Relaxed structures from a DFT study of Ti on Rh's site in Rh (Fm-3m)

They can include metastable forms and reference structures, such as a clean host or a free molecule. Learned potentials proposed many of the starting structures, and made any amorphous part.

A periodic cell (Rh215Ti), relaxed in r2SCAN:
216
Lattice="0 11.4064 11.4064 11.4064 0 11.4064 11.4064 11.4064 0" pbc="T T T"
Ti 0 0 0
Rh 1.892 1.892 0
Rh 3.821 3.821 0
Rh 5.703 5.703 0
Rh 7.585 7.585 0
Rh 9.514 9.514 0
Rh 1.892 0 1.892
Rh 0 1.892 1.892
Rh 3.799 1.901 1.901
Rh 1.901 3.799 1.901
Rh 5.705 3.802 1.903
Rh 3.802 5.705 1.903
Rh 7.605 5.702 1.903
Rh 5.702 7.605 1.903
Rh 9.505 7.607 1.901
Rh 7.607 9.505 1.901
Rh 11.406 9.514 1.892
Rh 9.514 11.406 1.892
Rh 3.821 0 3.821
Rh 1.901 1.901 3.799
Rh 5.705 1.903 3.802
Rh 0 3.821 3.821
Rh 3.799 3.799 3.799
Rh 7.604 3.803 3.803
Rh 1.903 5.705 3.802
Rh 5.703 5.703 3.803
Rh 9.503 5.702 3.802
Rh 3.803 7.604 3.803
Rh 7.607 7.607 3.799
Rh 11.406 7.585 3.821
Rh 5.702 9.503 3.802
Rh 9.505 9.505 3.799
Rh 7.585 11.406 3.821
Rh 11.406 11.406 3.794
Rh 5.703 0 5.703
Rh 3.802 1.903 5.705
Rh 7.605 1.903 5.702
Rh 1.903 3.802 5.705
Rh 5.703 3.803 5.703
Rh 9.503 3.802 5.702
Rh 0 5.703 5.703
Rh 3.803 5.703 5.703
Rh 7.603 5.703 5.703
Rh 11.406 5.703 5.703
Rh 1.903 7.605 5.702
Rh 5.703 7.603 5.703
Rh 9.503 7.605 5.705
Rh 13.31 7.605 5.705
Rh 3.802 9.503 5.702
Rh 7.605 9.503 5.705
Rh 11.406 9.506 5.699
Rh 15.208 9.503 5.705
Rh 5.703 11.406 5.703
Rh 9.506 11.406 5.699
Rh 13.307 11.406 5.699
Rh 7.605 13.31 5.705
Rh 11.406 13.307 5.699
Rh 9.503 15.208 5.705
Rh 7.585 0 7.585
Rh 5.702 1.903 7.605
Rh 9.505 1.901 7.607
Rh 3.803 3.803 7.604
Rh 7.607 3.799 7.607
Rh 11.406 3.821 7.585
Rh 1.903 5.702 7.605
Rh 5.703 5.703 7.603
Rh 9.503 5.705 7.605
Rh 13.31 5.705 7.605
Rh 0 7.585 7.585
Rh 3.799 7.607 7.607
Rh 7.604 7.604 7.604
Rh 11.406 7.606 7.606
Rh 15.209 7.604 7.604
Rh 1.901 9.505 7.607
Rh 5.705 9.503 7.605
Rh 9.506 9.506 7.604
Rh 13.307 9.506 7.604
Rh 17.108 9.503 7.605
Rh 3.821 11.406 7.585
Rh 7.606 11.406 7.606
Rh 11.406 11.406 7.604
Rh 15.207 11.406 7.606
Rh 5.705 13.31 7.605
Rh 9.506 13.307 7.604
Rh 13.307 13.307 7.604
Rh 7.604 15.209 7.604
Rh 11.406 15.207 7.606
Rh 9.503 17.108 7.605
Rh 9.514 0 9.514
Rh 7.607 1.901 9.505
Rh 11.406 1.892 9.514
Rh 5.702 3.802 9.503
Rh 9.505 3.799 9.505
Rh 3.802 5.702 9.503
Rh 7.605 5.705 9.503
Rh 11.406 5.699 9.506
Rh 15.208 5.705 9.503
Rh 1.901 7.607 9.505
Rh 5.705 7.605 9.503
Rh 9.506 7.604 9.506
Rh 13.307 7.604 9.506
Rh 17.108 7.605 9.503
Rh 0 9.514 9.514
Rh 3.799 9.505 9.505
Rh 7.604 9.506 9.506
Rh 11.406 9.505 9.505
Rh 15.209 9.506 9.506
Rh 1.892 11.406 9.514
Rh 5.699 11.406 9.506
Rh 9.505 11.406 9.505
Rh 13.308 11.406 9.505
Rh 17.113 11.406 9.506
Rh 7.604 13.307 9.506
Rh 11.406 13.308 9.505
Rh 15.209 13.307 9.506
Rh 5.705 15.208 9.503
Rh 9.506 15.209 9.506
Rh 13.307 15.209 9.506
Rh 7.605 17.108 9.503
Rh 11.406 17.113 9.506
Rh 9.514 1.892 11.406
Rh 7.585 3.821 11.406
Rh 11.406 3.794 11.406
Rh 5.703 5.703 11.406
Rh 9.506 5.699 11.406
Rh 13.307 5.699 11.406
Rh 3.821 7.585 11.406
Rh 7.606 7.606 11.406
Rh 11.406 7.604 11.406
Rh 15.207 7.606 11.406
Rh 1.892 9.514 11.406
Rh 5.699 9.506 11.406
Rh 9.505 9.505 11.406
Rh 13.308 9.505 11.406
Rh 17.113 9.506 11.406
Rh 3.794 11.406 11.406
Rh 7.604 11.406 11.406
Rh 11.406 11.406 11.406
Rh 15.209 11.406 11.406
Rh 19.019 11.406 11.406
Rh 5.699 13.307 11.406
Rh 9.505 13.308 11.406
Rh 13.308 13.308 11.406
Rh 17.113 13.307 11.406
Rh 7.606 15.207 11.406
Rh 11.406 15.209 11.406
Rh 15.207 15.207 11.406
Rh 9.506 17.113 11.406
Rh 13.307 17.113 11.406
Rh 11.406 19.019 11.406
Rh 7.605 5.705 13.31
Rh 11.406 5.699 13.307
Rh 5.705 7.605 13.31
Rh 9.506 7.604 13.307
Rh 13.307 7.604 13.307
Rh 7.604 9.506 13.307
Rh 11.406 9.505 13.308
Rh 15.209 9.506 13.307
Rh 5.699 11.406 13.307
Rh 9.505 11.406 13.308
Rh 13.308 11.406 13.308
Rh 17.113 11.406 13.307
Rh 7.604 13.307 13.307
Rh 11.406 13.308 13.308
Rh 15.209 13.307 13.307
Rh 19.014 13.307 13.307
Rh 9.506 15.209 13.307
Rh 13.307 15.209 13.307
Rh 17.108 15.208 13.31
Rh 20.912 15.206 13.307
Rh 11.406 17.113 13.307
Rh 15.208 17.108 13.31
Rh 13.307 19.014 13.307
Rh 15.206 20.912 13.307
Rh 9.503 5.705 15.208
Rh 7.604 7.604 15.209
Rh 11.406 7.606 15.207
Rh 5.705 9.503 15.208
Rh 9.506 9.506 15.209
Rh 13.307 9.506 15.209
Rh 7.606 11.406 15.207
Rh 11.406 11.406 15.209
Rh 15.207 11.406 15.207
Rh 9.506 13.307 15.209
Rh 13.307 13.307 15.209
Rh 17.108 13.31 15.208
Rh 20.912 13.307 15.206
Rh 11.406 15.207 15.207
Rh 15.209 15.209 15.209
Rh 19.013 15.206 15.206
Rh 13.31 17.108 15.208
Rh 17.11 17.11 15.21
Rh 15.206 19.013 15.206
Rh 13.307 20.912 15.206
Rh 9.503 7.605 17.108
Rh 7.605 9.503 17.108
Rh 11.406 9.506 17.113
Rh 9.506 11.406 17.113
Rh 13.307 11.406 17.113
Rh 11.406 13.307 17.113
Rh 15.208 13.31 17.108
Rh 13.31 15.208 17.108
Rh 17.11 15.21 17.11
Rh 15.21 17.11 17.11
Rh 19.01 17.11 17.11
Rh 17.11 19.01 17.11
Rh 11.406 11.406 19.019
Rh 13.307 13.307 19.014
Rh 15.206 15.206 19.013
Rh 17.11 17.11 19.01
Rh 19.013 19.013 19.013
Rh 20.912 20.912 19.014
Rh 15.206 13.307 20.912
Rh 13.307 15.206 20.912
Rh 20.912 19.014 20.912
Rh 19.014 20.912 20.912
